Relaxed structures from a DFT study of an O vacancy near the interface of amorphous ZrO2 on amorphous Al2O3

They can include metastable forms and reference structures, such as a clean host or a free molecule. Learned potentials proposed many of the starting structures, and made any amorphous part.

A periodic cell (Al104O315Zr80, charge +1, net moment 1 μB), relaxed in HSE06:
499
Lattice="11 11 0 -11 11 0 0 0 23.5601" pbc="T T T"
O 0.714 15.525 0.142
O 0.727 4.507 0.156
Zr 0.02 6.53 0.202
Zr 0.018 17.558 0.212
Zr 1.115 9.486 0.315
Zr 4.619 13.247 0.439
Zr 1.088 20.484 0.391
O -1.392 3.062 0.545
O 3.85 5.375 0.512
O -4.02 7.197 0.504
O 6.996 7.186 0.543
O 2.299 11.16 0.504
Zr -6.374 13.239 0.456
O -1.395 14.079 0.512
O 3.837 16.384 0.511
O -8.707 11.15 0.551
Zr -2.893 12.794 0.788
Zr 8.094 12.787 0.805
O -1.133 8.127 1.026
Zr -3.069 8.862 1.031
Zr -6.595 9.997 1.049
Zr 4.431 10.015 1.032
Zr 7.963 8.858 1.056
O -1.069 19.196 1.067
O -6.684 7.745 1.445
O 4.321 7.742 1.441
O -2.509 10.919 1.368
O 8.495 10.918 1.408
O 1.363 7.64 1.459
O 1.387 18.63 1.459
O -3.568 4.96 1.595
O 0.856 12.95 1.644
O -3.562 15.952 1.606
O 0.862 1.946 1.665
O -4.779 9.774 1.76
O 6.232 9.767 1.76
Zr 5.427 5.748 1.902
Zr -5.631 5.75 1.93
O -6.698 12.047 2.022
O 4.308 12.036 1.984
O 4.99 14.637 2.03
O -0.761 5.733 2.106
O -6.005 14.647 2.057
O -0.81 16.77 2.122
Zr -0.042 3.776 2.206
O 0.576 9.944 2.242
Zr -0.012 14.805 2.175
O 0.601 20.938 2.331
O -4.073 12.625 2.547
O 3.17 9.823 2.623
O 6.928 12.619 2.59
O -7.815 9.83 2.659
Zr 2.007 11.597 2.744
Zr -8.973 11.604 2.775
Zr -0.36 8.15 2.932
Zr -0.323 19.103 3.025
O -2.524 8.972 3.086
O 8.449 8.956 3.114
O 1.59 15.316 3.104
Zr 2.975 7.891 3.209
O 1.526 4.148 3.323
Zr 2.961 18.876 3.255
Zr -2.701 5.341 3.393
O 3.928 6.088 3.352
O -4.318 6.696 3.354
O 6.668 6.672 3.383
Zr -3.61 10.786 3.351
Zr 7.409 10.777 3.368
Zr -2.676 16.331 3.418
O 3.923 17.095 3.378
O -1.533 3.568 3.604
Zr -5.819 13.348 3.622
Zr 5.144 13.364 3.622
O -1.519 14.557 3.578
O 1.257 7.022 3.963
O 1.238 18.071 3.991
O -7.754 12.64 4.135
O 3.258 12.569 4.101
O -4.043 14.926 4.232
O 6.956 14.958 4.236
O -1.545 6.962 4.311
O -2.007 11.649 4.252
O 8.973 11.685 4.315
O -1.585 17.973 4.36
O -4.857 9.613 4.485
O 6.118 9.642 4.505
O 0.946 11.718 4.454
O -10.026 11.754 4.504
Zr 2.776 4.948 4.57
Zr 2.664 15.954 4.635
O 4.411 14.898 4.72
O -0.005 9.01 4.811
O -6.582 14.848 4.785
Zr -3.485 7.971 4.863
Zr 7.497 7.955 4.888
O -0.049 20 4.922
Zr -2.646 13.468 5.031
O -7.484 8.408 5.08
O 3.501 8.391 5.054
O -4.536 12.479 5.138
Zr 8.304 13.517 5.08
O 6.398 12.564 5.215
Zr 10.407 10.823 5.547
Zr -0.624 10.785 5.551
O -3.46 6.024 5.699
O 8.588 9.511 5.742
O 1.813 14.373 5.662
O -3.434 16.985 5.715
Zr 0.173 7.129 5.758
O -2.391 9.483 5.759
Zr -8.604 12.33 6.011
Zr 2.297 12.371 5.954
Zr -5.092 15.718 6.022
Zr 5.837 15.777 5.997
Zr -0.045 18.139 6.018
O 1.708 5.721 6.121
Zr 4.784 9.444 6.146
Zr -6.175 9.409 6.159
O 1.629 16.902 6.186
O -0.936 2.011 6.288
O -6.805 11.383 6.275
O 4.118 11.397 6.293
O -0.967 12.888 6.275
O -0.755 16.164 6.273
O -0.765 5.457 6.485
O 4.239 5.913 6.484
O 4.163 16.913 6.457
O -4.51 8.289 6.622
O -3.193 3.57 6.721
O 6.501 8.331 6.651
O -3.23 14.465 6.69
O -9.673 10.849 6.792
O 1.286 10.811 6.758
O -6.039 14.224 7.216
O 4.903 14.281 7.198
Zr 0.757 15.111 7.235
Zr 0.708 4.176 7.28
O 1.1 8.002 7.344
Zr 5.712 12.415 7.433
O 1.122 19.099 7.425
Zr -5.188 12.353 7.459
Zr -2.432 16.244 7.538
Zr -2.55 5.403 7.583
Zr 7.808 9.726 7.58
O -1.04 10.414 7.612
O 9.938 10.522 7.612
O -3.185 11.747 7.622
O 7.772 11.837 7.567
O 1.752 2.442 7.72
Zr 2.95 6.855 7.705
Zr -3.12 9.515 7.67
Zr 2.877 17.885 7.705
O -1.541 18.246 7.681
O -2.094 7.538 7.947
O -7.221 8.715 7.95
O 3.758 8.719 7.941
O 5.814 10.361 7.918
O 1.586 13.29 7.907
O -4.597 5.326 7.975
O -5.145 10.307 7.958
O -4.51 16.255 7.988
Zr -1.458 1.652 8.236
Zr -1.437 12.556 8.253
O -0.932 3.751 8.447
Zr 0.764 9.81 8.437
O -0.969 14.713 8.411
O 1.589 5.457 8.546
Zr 0.751 20.865 8.469
O 1.56 16.433 8.555
O -7.033 11.96 8.845
O 3.999 11.993 8.902
Zr -5.838 15.185 9.036
Zr 5.108 15.214 9.037
O 6.17 13.407 9.218
O -4.817 13.357 9.256
O 4.144 6.034 9.436
O 4.105 17.042 9.447
O 0.112 0.854 9.454
O 8.382 9.252 9.457
Zr -6.67 10.014 9.529
Zr 4.326 10.041 9.541
O 0.03 11.706 9.523
O -2.389 5.572 9.609
O -2.371 16.56 9.57
O 3.251 3.629 9.741
O -2.545 9.491 9.658
Zr -8.69 12.774 9.749
O -8.794 10.391 9.815
O 2.208 10.395 9.789
Zr 2.249 12.754 9.779
O 3.233 14.624 9.768
Zr -1.512 18.421 9.899
Zr -1.589 7.499 9.989
O 0.093 8.666 10.026
O 0.061 19.725 10.037
O -2.016 2.181 10.113
O -2.028 13.158 10.109
O -5.194 8.498 10.168
O 5.783 8.511 10.159
O 2.345 7.391 10.273
O 2.294 18.393 10.265
Zr 2.206 5.325 10.487
Zr 2.154 16.324 10.492
Zr -1.367 4.089 10.637
O 0.841 14.722 10.649
Zr -1.375 15.038 10.618
O 0.864 3.772 10.652
O -5.221 10.952 10.722
O 5.847 10.953 10.687
O -0.398 6.083 11.129
Zr -6.496 7.264 11.087
Zr 4.506 7.287 11.09
Zr 5.599 12.889 11.098
O -5.37 15.031 11.073
O 5.617 15.043 11.068
O -0.341 17.068 11.09
Zr 7.316 9.625 11.179
Zr -5.344 12.886 11.158
Zr -3.741 9.666 11.251
Zr -0.757 0.884 11.433
O -7.317 9.089 11.447
O 3.677 9.117 11.45
O -7.28 12.622 11.423
O 3.692 12.586 11.449
Zr -0.816 11.835 11.458
O -2.604 7.882 11.645
Zr 1.571 8.935 11.563
O -2.536 18.855 11.573
Zr 1.58 19.938 11.557
O 1.331 1.464 11.718
O 1.285 12.429 11.749
O 8.276 11.327 11.896
O -2.806 11.393 11.967
O -2.731 15.462 12.142
O -0.782 2.739 12.248
O -2.734 4.46 12.153
O 3.275 5.917 12.201
O -4.832 6.557 12.221
O 6.192 6.563 12.194
O -0.819 13.719 12.246
O 3.258 16.929 12.201
Al -4.454 4.827 12.281
O -0.04 10.096 12.288
Al -4.45 15.831 12.284
O -0.003 21.139 12.264
Al 0.919 3.193 12.362
Al 0.884 14.165 12.368
Al -0.217 6.281 12.887
Al -8.241 12.23 12.898
Al 2.733 12.216 12.917
O 6.483 13.087 12.905
Al -0.208 17.279 12.862
O 1.156 7.456 13.006
O -4.523 13.143 12.978
O 1.149 18.461 13.008
O 6.99 9.106 13.14
Al -3.424 18.354 13.101
O 0.698 4.789 13.231
Al -3.471 7.359 13.158
O -4.056 9.116 13.215
O 0.685 15.779 13.216
O -8.867 10.489 13.401
O 2.116 10.47 13.411
O 2.234 2.898 13.547
Al 8.132 12.331 13.485
Al -2.875 12.364 13.542
O 2.212 13.89 13.546
O -1.89 6.324 13.709
O -1.877 17.328 13.68
Al 2.769 6.588 13.811
O -6.731 11.653 13.809
O 4.249 11.652 13.823
O 9.842 11.757 13.825
Al 2.763 17.596 13.811
O -1.167 11.752 13.853
O -4.372 4.619 14.043
Al -10.664 10.689 14.048
O -4.36 15.645 14.049
Al -2.584 4.56 14.141
O 3.565 8.193 14.136
Al 0.323 10.674 14.061
Al -2.574 15.573 14.139
O -7.439 8.197 14.154
O -2.344 2.822 14.428
Al -7.409 10.03 14.437
Al 3.592 10.022 14.434
Al -5.373 12.543 14.43
Al 5.642 12.527 14.388
O -2.327 13.843 14.46
O 4.399 5.876 14.658
O -3.963 11.487 14.745
O 7.045 11.455 14.686
O 4.388 16.868 14.665
Al 1.519 4.082 14.847
Al 6.868 9.681 14.819
Al 1.525 15.08 14.843
O -4.228 7.309 14.926
O 6.792 7.346 14.892
Al -4.15 9.719 14.872
O 0.851 1.205 15.08
Al -0.779 2.125 15.077
O 0.856 12.19 15.089
Al -0.765 13.124 15.099
Al -6.09 7.537 15.194
Al 4.92 7.548 15.178
O 1.957 5.828 15.256
Al -5.583 15.63 15.307
Al 5.41 15.616 15.303
O 1.95 16.828 15.252
O 5.195 9.502 15.421
O -0.194 9.641 15.402
O -0.178 20.652 15.388
O -0.177 3.836 15.499
O -5.821 9.509 15.457
O -0.162 14.835 15.508
O -5.778 13.834 15.575
O 5.241 13.809 15.556
O -2.782 9.177 15.849
O 8.235 9.184 15.824
O -2.576 5.201 15.98
O -7.931 10.817 15.955
O 3.073 10.797 15.961
O -2.568 16.223 15.969
Al -2.799 7.304 16.089
Al -2.787 18.315 16.072
O 2.376 3.192 16.178
Al -8.826 12.343 16.227
Al 2.187 12.333 16.225
O 2.39 14.185 16.17
O -1.029 7.081 16.396
O -1.016 18.092 16.379
Al -1.683 10.424 16.547
Al 9.321 10.429 16.535
O -1.375 12.223 16.498
O 9.619 12.228 16.483
Al -0.773 5.182 16.625
Al -0.764 16.194 16.619
Al 0.043 8.459 16.693
Al 0.054 19.47 16.679
O 4.334 7.367 16.84
O -6.678 7.356 16.854
Al 2.231 6.246 16.995
Al 2.237 17.25 16.993
O -5.155 15.898 17.063
O 5.837 15.878 17.061
Al -6.665 10.318 17.183
Al 4.339 10.311 17.187
Al -5.507 13.424 17.343
Al 5.494 13.415 17.333
O 1.619 18.926 17.346
O 1.614 7.92 17.351
Al -3.378 4.668 17.52
O -5.715 11.749 17.469
O 5.291 11.739 17.485
Al -3.367 15.683 17.514
O 0.69 5.515 17.566
O -3.763 13.866 17.551
O 7.237 13.855 17.554
O 0.692 16.524 17.566
O -3.647 7.138 17.676
Al -2.5 12.668 17.744
Al 8.505 12.664 17.744
O -3.634 18.148 17.662
O -0.657 9.703 17.822
O -2.989 10.99 17.806
O 8.018 10.986 17.8
O -0.647 20.714 17.811
O -8.566 12.546 17.94
O 2.435 12.54 17.937
Al 2.5 3.386 17.971
Al -5.387 7.624 17.995
Al 5.624 7.622 17.981
Al 2.503 14.382 17.965
O -1.441 4.372 18.126
O 3.16 5.184 18.076
O -1.448 15.383 18.114
O 3.156 16.177 18.072
O -5.475 9.348 18.194
O 5.53 9.343 18.188
O -8.04 10.077 18.404
O 2.963 10.07 18.408
Al 4.867 4.984 18.618
O -6.632 14.17 18.578
O 4.366 14.162 18.569
Al 4.861 15.976 18.615
Al 2.111 8.66 18.887
Al -4.131 10.249 18.878
Al 6.869 10.254 18.868
Al 2.111 19.664 18.885
O 1.128 14.557 19.141
O 1.133 3.559 19.15
Al 0.109 5.06 19.246
Al 0.111 16.066 19.242
O -1.875 2.037 19.323
O -3.405 5.115 19.269
O -5.711 6.575 19.344
O 5.301 6.583 19.339
O -1.878 13.049 19.319
O -3.407 16.128 19.265
Al -2.99 6.955 19.448
Al -0.34 10.376 19.433
Al -8.363 11.518 19.446
Al 2.64 11.515 19.444
Al -2.984 17.967 19.441
Al -0.339 21.378 19.429
O -1.262 6.834 19.683
O -3.35 8.85 19.665
O 7.656 8.857 19.661
O -1.257 17.842 19.672
Al -2.215 3.817 19.776
O -10.183 11.637 19.758
O 0.819 11.632 19.756
Al -2.221 14.828 19.77
O 0.653 8.98 19.855
O 0.652 19.982 19.852
O 3.009 7.918 20.191
O 1.093 17.224 20.246
O 3.008 18.926 20.192
O 1.091 6.218 20.252
O -4.34 11.418 20.271
O 6.669 11.415 20.271
Al 0.945 2.318 20.396
Al 0.945 13.315 20.384
O -5.705 15.43 20.436
O 5.293 15.423 20.429
O -8.298 13.013 20.47
O 2.701 13.012 20.467
Al -0.009 7.553 20.64
O -1.592 10.772 20.581
O 9.417 10.765 20.593
Al -7.072 14.224 20.588
Al 3.923 14.226 20.59
Al -0.009 18.555 20.64
Al -2.773 12.268 20.696
Al 8.236 12.258 20.706
O -0.787 15.221 20.749
O -0.779 4.201 20.759
O -7.302 10.655 20.77
O 3.705 10.651 20.765
Al 2.669 6.312 21.04
O -3.226 14.015 21.014
O 7.782 14.004 21.021
Al 2.668 17.319 21.04
Al -5.263 6.059 21.122
Al 5.754 6.064 21.117
O -3.748 6.979 21.151
O -3.736 17.988 21.151
O 2.948 4.539 21.377
Al -3.797 8.713 21.361
Al 7.218 8.722 21.36
Al -7.073 8.918 21.367
Al 3.94 8.912 21.354
Al -5.767 11.299 21.448
Al 5.241 11.298 21.437
O 2.947 15.546 21.375
O -5.984 13.227 21.605
O 5.013 13.226 21.602
O -5.377 9.382 21.672
O 5.631 9.378 21.664
Al -4.66 14.45 21.828
Al 6.342 14.443 21.822
O -6.645 6.948 21.9
O 4.365 6.943 21.893
O 0.429 2.403 22.119
O 0.425 13.416 22.102
O 0.083 8.059 22.349
Al -1.547 10.619 22.335
Al 9.467 10.612 22.346
O 0.058 19.061 22.35
O -4.592 5.052 22.528
O -2.586 12.021 22.476
O 8.423 12.012 22.493
O -4.583 16.063 22.537
Al -0.674 3.841 22.577
O -2.68 9.288 22.593
O 8.326 9.285 22.611
Al -0.674 14.861 22.562
O 2.014 6.396 22.768
O 2.003 17.405 22.762
O -1.606 5.482 22.968
O -1.601 16.505 22.964
Al 2.499 4.551 23.146
O -7.876 8.904 23.064
O 3.141 8.896 23.052
O 0.005 10.927 23.054
Al 2.489 15.565 23.146
O 0.003 21.931 23.093
O -5.947 11.354 23.238
O 5.079 11.354 23.223
Al 1.262 1.548 23.498
O 2.763 2.782 23.469
Al -3.285 5.684 23.52
Al 3.523 7.091 23.519
Al 1.264 12.563 23.476
O -4.457 13.71 23.502
O 6.548 13.701 23.5
O 2.755 13.794 23.456
Al -3.268 16.68 23.528
Al 3.501 18.103 23.53

A periodic cell (Al104O315Zr80), relaxed in HSE06:
499
Lattice="11 11 0 -11 11 0 0 0 23.5601" pbc="T T T"
O 0.676 4.501 0.092
Al 3.268 18.141 0.096
Zr -0.035 6.523 0.208
O 0.71 15.503 0.15
Zr 0.006 17.547 0.179
Zr 1.161 9.472 0.281
Zr 4.61 13.18 0.428
Zr 1.064 20.46 0.404
O -1.429 3.043 0.49
O 3.852 5.316 0.526
O -4.099 7.198 0.496
O 7.103 7.256 0.479
O 2.331 11.147 0.505
Zr -6.396 13.236 0.498
O -1.395 14.062 0.524
O -8.714 11.129 0.59
O 3.732 16.428 0.568
Zr 8.08 12.746 0.792
Zr -2.897 12.776 0.785
O -1.262 8.039 1.057
Zr -3.135 8.866 1.054
Zr 8.02 8.901 1.061
Zr -6.624 9.982 1.087
Zr 4.453 9.965 1.11
O -0.94 19.266 1.065
O 1.599 18.573 1.297
O 1.249 7.675 1.393
O -2.503 10.911 1.361
O 8.545 10.914 1.409
O 4.32 7.653 1.516
O -6.691 7.791 1.462
O 0.789 1.871 1.644
O -3.616 4.97 1.576
O -3.586 15.986 1.603
O 0.895 12.948 1.651
O -4.804 9.823 1.791
O 6.271 9.757 1.788
Zr -5.646 5.784 1.875
O -0.877 5.642 2.046
Zr 5.332 5.69 2.03
O 4.298 11.975 1.999
O 4.967 14.601 1.989
Zr -0.128 3.733 2.118
O -6.779 12.077 2.123
O -6.005 14.618 2.1
O -0.788 16.818 2.104
O 0.549 10.006 2.186
Zr 0.053 14.805 2.162
O 0.673 20.875 2.369
O -4.111 12.605 2.504
O 6.911 12.561 2.55
O 3.154 9.735 2.696
Zr 2.049 11.572 2.748
O -7.768 9.87 2.758
Zr -8.96 11.646 2.762
Zr -0.367 8.282 2.894
O 1.536 4.236 2.967
O 8.475 8.929 3.121
O -2.549 9.02 3.098
O 1.629 15.334 3.111
Zr -0.357 19.112 3.071
Zr -2.689 5.361 3.349
O -4.308 6.725 3.331
Zr 2.983 18.903 3.29
O 3.867 5.965 3.445
Zr 3.025 7.779 3.39
Zr -3.586 10.818 3.412
Zr -2.637 16.336 3.363
O 3.953 17.114 3.384
O -4.341 17.649 3.443
Zr 7.424 10.768 3.469
O -1.538 3.571 3.597
Zr 5.182 13.355 3.586
O -1.431 14.593 3.567
Zr -5.765 13.325 3.663
O 1.175 7.171 3.846
O 1.232 18.127 3.934
O 3.298 12.558 4.106
O -7.933 13.131 4.113
O -1.926 11.713 4.193
O 9.074 11.727 4.182
O -3.901 14.932 4.221
O 6.952 14.928 4.2
O -1.545 6.995 4.267
O -1.584 17.962 4.38
Zr 2.719 4.347 4.474
O 6.049 9.549 4.481
O -4.893 9.619 4.461
O -9.941 11.696 4.509
O 0.988 11.721 4.452
Zr 2.734 15.94 4.641
O 4.453 14.872 4.716
Zr -3.48 7.975 4.841
O -0.052 9.052 4.83
O -6.341 14.888 4.77
Zr 7.495 7.936 4.899
Zr -2.545 13.508 5.022
Zr 8.334 13.504 5.029
O -0.109 19.985 4.981
O -4.418 12.447 5.079
O 6.503 12.428 5.111
O -7.493 8.359 5.155
O 3.493 8.238 5.282
Zr -0.607 10.818 5.55
Zr 10.411 10.859 5.529
O 8.476 9.69 5.642
O -3.421 6.017 5.661
Zr 0.217 7.118 5.67
O -2.462 9.599 5.712
O 1.854 14.373 5.669
O -3.389 17.021 5.793
O 1.815 5.69 5.887
Zr -8.629 12.431 6.047
Zr 2.338 12.374 5.952
Zr 5.899 15.758 5.972
Zr -0.028 18.138 6.046
Zr -6.165 9.464 6.122
O -6.781 11.485 6.109
Zr -4.977 15.721 6.051
O 1.665 16.919 6.146
O -0.962 1.953 6.244
Zr 4.832 9.456 6.196
O 4.159 11.405 6.314
O -0.922 12.908 6.293
O -0.712 16.154 6.284
O -0.701 5.473 6.447
O 4.194 16.869 6.445
O 4.443 5.898 6.648
O -4.513 8.3 6.592
O -3.188 3.57 6.67
O 6.556 8.351 6.681
O -3.184 14.463 6.697
O 1.311 10.828 6.756
O -9.7 10.909 6.823
Zr 0.83 4.211 7.159
O -6.016 14.233 7.218
O 4.951 14.268 7.185
Zr 0.801 15.114 7.238
O 1.103 8.004 7.267
O 1.159 19.105 7.419
Zr -2.485 5.385 7.55
Zr 3.027 6.886 7.495
Zr -5.175 12.385 7.478
Zr 5.74 12.419 7.498
Zr -3.122 9.528 7.642
Zr 7.845 9.769 7.577
O -1.025 10.408 7.598
O 9.933 10.486 7.58
O 7.79 11.869 7.643
Zr -2.373 16.248 7.571
Zr 2.93 17.906 7.644
O -3.175 11.763 7.665
O -1.495 18.267 7.672
O 1.667 2.409 7.81
O -2.103 7.557 7.917
O -7.206 8.74 7.939
O -5.163 10.329 7.897
O 5.843 10.36 7.935
O 1.622 13.294 7.914
O -4.546 5.323 7.951
O 3.785 8.739 7.975
O -4.402 16.211 8.065
Zr -1.404 1.69 8.237
Zr -1.423 12.565 8.269
O -0.911 3.765 8.381
O 1.75 5.488 8.417
Zr 0.786 9.783 8.403
O -0.924 14.721 8.431
Zr 0.76 20.871 8.45
O 1.601 16.463 8.53
O -7.041 11.959 8.771
O 4.047 12.012 8.934
Zr -5.836 15.233 9.03
Zr 5.136 15.249 9.016
O 6.194 13.444 9.233
O -4.826 13.377 9.257
O 4.125 17.071 9.43
O 0.077 0.813 9.469
O 4.182 6.069 9.508
O 8.391 9.252 9.463
Zr -6.67 10.032 9.512
O 0.03 11.713 9.527
O -2.363 5.585 9.573
O -2.552 9.506 9.642
Zr 4.334 10.042 9.571
O -2.308 16.588 9.591
O 3.269 3.624 9.736
Zr -8.688 12.784 9.731
O 3.264 14.632 9.75
O -8.786 10.407 9.807
O 2.215 10.415 9.766
Zr 2.258 12.755 9.786
Zr -1.486 18.448 9.923
Zr -1.595 7.522 9.967
O 0.092 8.68 10.003
O 0.089 19.726 10.044
O -1.996 2.216 10.103
O -2.02 13.18 10.117
O -5.2 8.516 10.155
O 5.786 8.532 10.204
O 2.323 18.409 10.31
Zr 2.244 5.366 10.416
O 2.322 7.413 10.357
Zr 2.187 16.334 10.473
O 0.875 3.834 10.635
Zr -1.343 4.117 10.606
Zr -1.347 15.053 10.633
O -5.194 10.979 10.661
O 5.865 10.982 10.695
O 0.877 14.729 10.656
O -0.413 6.12 11.124
Zr -6.503 7.293 11.088
Zr 4.5 7.302 11.138
Zr 5.581 12.916 11.095
O -5.356 15.038 11.075
O 5.621 15.072 11.056
O -0.311 17.077 11.107
Zr 7.323 9.638 11.181
Zr -3.741 9.681 11.235
Zr -5.328 12.906 11.158
Zr -0.76 0.909 11.432
O -7.256 12.602 11.407
O -7.303 9.128 11.452
O 3.674 9.159 11.461
Zr -0.811 11.842 11.458
O 3.681 12.595 11.466
O -2.612 7.897 11.627
Zr 1.568 8.946 11.568
O -2.512 18.872 11.592
Zr 1.593 19.96 11.564
O 1.344 1.498 11.692
O 1.284 12.427 11.756
O 8.279 11.351 11.893
O -2.807 11.407 11.964
O -2.725 4.482 12.132
O -2.72 15.47 12.148
O -0.764 2.767 12.232
O 3.268 5.892 12.205
O -4.832 6.582 12.215
O 6.204 6.572 12.209
O 3.268 16.919 12.199
Al 0.934 3.234 12.341
Al -4.444 4.854 12.262
O -0.059 10.098 12.292
O -0.803 13.729 12.251
Al -4.441 15.841 12.286
O -0.001 21.159 12.261
Al 0.899 14.174 12.375
Al -0.217 6.299 12.88
Al -8.235 12.245 12.879
Al 2.723 12.21 12.93
O 6.463 13.091 12.904
Al -0.189 17.285 12.876
O 1.152 7.471 13.03
O -4.52 13.145 12.988
O 1.161 18.472 13.025
Al -3.468 7.378 13.149
O 6.996 9.114 13.145
Al -3.411 18.364 13.109
O 0.686 4.804 13.246
O -4.051 9.133 13.209
O 0.691 15.778 13.234
O -8.868 10.506 13.391
O 2.104 10.463 13.414
O 2.233 2.908 13.54
Al 8.122 12.344 13.479
Al -2.878 12.363 13.547
O 2.213 13.883 13.559
O -1.894 6.344 13.703
O -1.866 17.331 13.689
Al 2.756 6.579 13.805
O 4.231 11.648 13.846
O -6.736 11.661 13.81
O 9.838 11.774 13.82
Al 2.767 17.593 13.809
O -1.171 11.752 13.858
O -4.366 4.642 14.024
Al -10.669 10.702 14.041
Al -2.58 4.576 14.116
O -7.439 8.205 14.147
O 3.577 8.18 14.117
Al 0.311 10.666 14.066
O -4.355 15.645 14.051
Al -2.568 15.572 14.136
O -2.347 2.838 14.413
Al -7.414 10.037 14.427
Al 3.582 10.008 14.434
Al -5.373 12.543 14.433
Al 5.629 12.528 14.392
O -2.326 13.842 14.463
O 4.397 5.871 14.668
O 7.042 11.464 14.684
O 4.394 16.884 14.659
Al 1.511 4.083 14.846
Al 6.865 9.691 14.82
O -3.965 11.485 14.751
O -4.232 7.328 14.925
O 6.796 7.341 14.893
Al -4.151 9.716 14.873
Al 1.528 15.068 14.855
O 0.843 1.209 15.084
Al -0.787 2.134 15.072
O 0.85 12.177 15.099
Al -0.768 13.115 15.107
Al -6.094 7.55 15.197
Al 4.925 7.541 15.176
O 1.954 5.826 15.264
Al -5.578 15.629 15.307
Al 5.418 15.634 15.287
O 1.963 16.814 15.256
O 5.193 9.498 15.415
O -0.202 9.636 15.412
O -0.182 20.653 15.374
O -0.183 3.837 15.507
O -5.826 9.514 15.457
O 5.236 13.837 15.528
O -0.161 14.821 15.514
O -5.779 13.835 15.574
O 8.234 9.183 15.819
O -2.787 9.177 15.858
O -7.941 10.81 15.949
O -2.585 5.213 15.972
O 3.04 10.748 15.968
O -2.567 16.216 15.972
Al -2.808 7.304 16.096
Al -2.785 18.311 16.072
O 2.37 3.189 16.176
Al -8.829 12.34 16.225
Al 2.184 12.304 16.236
O 2.388 14.159 16.179
O -1.034 7.082 16.405
O -1.014 18.087 16.376
Al 9.321 10.428 16.523
O -1.389 12.211 16.504
O 9.6 12.228 16.471
Al -0.783 5.185 16.625
Al -1.687 10.413 16.56
Al -0.768 16.18 16.617
Al 0.043 8.454 16.703
Al 0.057 19.467 16.664
O 4.35 7.385 16.842
O -6.684 7.36 16.857
Al 2.215 6.236 17.001
Al 2.234 17.235 16.997
O -5.15 15.893 17.064
O 5.828 15.879 17.056
Al -6.666 10.31 17.174
Al 4.344 10.294 17.175
Al -5.514 13.419 17.339
Al 5.478 13.427 17.301
O 1.616 18.915 17.336
O 1.614 7.912 17.364
O 5.255 11.755 17.38
Al -3.386 4.668 17.507
O -5.724 11.745 17.454
O 7.223 13.854 17.53
Al -3.364 15.659 17.512
O 0.678 5.513 17.575
O -3.768 13.849 17.551
O 0.69 16.503 17.557
O -3.661 7.137 17.684
Al 8.48 12.657 17.73
O -3.625 18.15 17.666
O -0.658 9.695 17.834
O -2.993 10.971 17.834
O 8.014 10.974 17.798
Al -2.51 12.65 17.756
O -0.645 20.713 17.793
O -8.56 12.537 17.937
O 2.429 12.515 17.949
Al 2.509 3.377 17.968
Al -5.401 7.619 18.009
Al 5.637 7.628 17.985
Al 2.5 14.362 17.971
O -1.456 4.372 18.117
O 3.159 5.184 18.074
O -1.452 15.356 18.112
O 3.157 16.16 18.071
O -5.481 9.346 18.195
O 5.559 9.356 18.194
O 2.984 10.047 18.425
O -8.039 10.068 18.396
Al 4.866 4.983 18.617
O 4.366 14.148 18.571
O -6.635 14.168 18.57
Al 4.862 15.965 18.624
Al 2.119 8.642 18.906
Al -4.141 10.23 18.904
Al 6.917 10.214 18.899
Al 2.115 19.652 18.876
O 1.138 3.547 19.146
O 1.122 14.538 19.143
Al 0.107 5.04 19.249
Al 0.104 16.052 19.235
O -1.909 2.044 19.307
O -3.425 5.105 19.257
O 5.308 6.583 19.339
O -1.886 13.028 19.331
O -3.41 16.106 19.261
O -5.728 6.567 19.36
Al -0.343 10.358 19.448
Al -8.353 11.501 19.445
Al -2.972 17.939 19.437
Al -0.332 21.37 19.41
Al -3.027 6.938 19.472
Al 2.642 11.489 19.458
O -1.243 17.793 19.649
O -1.297 6.843 19.702
O -3.396 8.822 19.702
O 7.705 8.83 19.681
O -10.176 11.625 19.745
Al -2.236 3.816 19.763
O 0.818 11.612 19.77
Al -2.226 14.808 19.779
O 0.646 19.968 19.83
O 0.654 8.962 19.864
O 3.004 7.894 20.219
O 1.111 17.213 20.197
O 3.008 18.922 20.183
O 1.07 6.204 20.273
O -4.359 11.398 20.296
O 6.669 11.405 20.263
Al 0.953 2.301 20.387
Al 0.948 13.299 20.391
O -5.722 15.424 20.433
O 5.295 15.406 20.438
O -8.293 13 20.467
O 2.704 12.989 20.47
Al -0.032 7.544 20.648
O -1.602 10.741 20.592
O 9.422 10.781 20.56
Al -7.079 14.218 20.602
Al 3.929 14.2 20.589
Al 0 18.531 20.61
O -0.792 4.197 20.729
Al -2.785 12.245 20.704
Al 8.225 12.263 20.698
O -7.31 10.634 20.781
O 3.7 10.617 20.794
O -0.791 15.202 20.755
O -3.242 13.995 21.017
O 7.782 14.012 21.038
Al 2.673 17.307 21.03
Al 5.757 6.049 21.115
Al 2.65 6.295 21.07
O -3.719 17.954 21.143
Al -5.332 6.055 21.173
O -3.791 6.946 21.187
O 2.931 4.521 21.395
Al -3.831 8.685 21.402
Al 7.254 8.681 21.383
Al -7.092 8.882 21.403
Al 3.965 8.873 21.378
Al 5.25 11.255 21.449
O 2.959 15.524 21.367
Al -5.791 11.285 21.483
O 5.662 9.347 21.631
O -5.997 13.219 21.62
O 5.013 13.189 21.603
O -5.401 9.376 21.729
Al -4.668 14.433 21.847
Al 6.328 14.429 21.834
O -6.715 6.949 21.943
O 4.378 6.922 21.912
O 0.412 2.39 22.096
O 0.43 13.403 22.109
Al 9.491 10.616 22.307
O 0.026 19.04 22.314
O 0.055 8.061 22.357
Al -1.549 10.594 22.353
Al -0.707 3.841 22.534
O -2.583 12.006 22.478
O 8.417 11.99 22.474
O -4.581 16.053 22.527
O -4.672 5.031 22.573
O -2.704 9.278 22.616
O 8.373 9.287 22.597
Al -0.682 14.838 22.571
O 1.926 17.351 22.69
O 2.023 6.39 22.798
O -1.663 5.473 22.923
O 0.024 10.912 23.037
O -1.608 16.483 22.969
O -7.936 8.921 23.066
O 3.197 8.863 23.098
Al 2.482 15.551 23.133
O 0.028 21.936 23.056
Al 2.469 4.529 23.164
O 5.089 11.282 23.241
O -5.988 11.364 23.284
O 2.765 13.78 23.442
Al 1.225 1.501 23.479
O 2.736 2.754 23.494
Al -3.326 5.699 23.499
Al 1.273 12.542 23.479
O -4.481 13.7 23.518
O 6.53 13.66 23.494
Al -3.286 16.696 23.525
Al 3.549 7.044 23.551
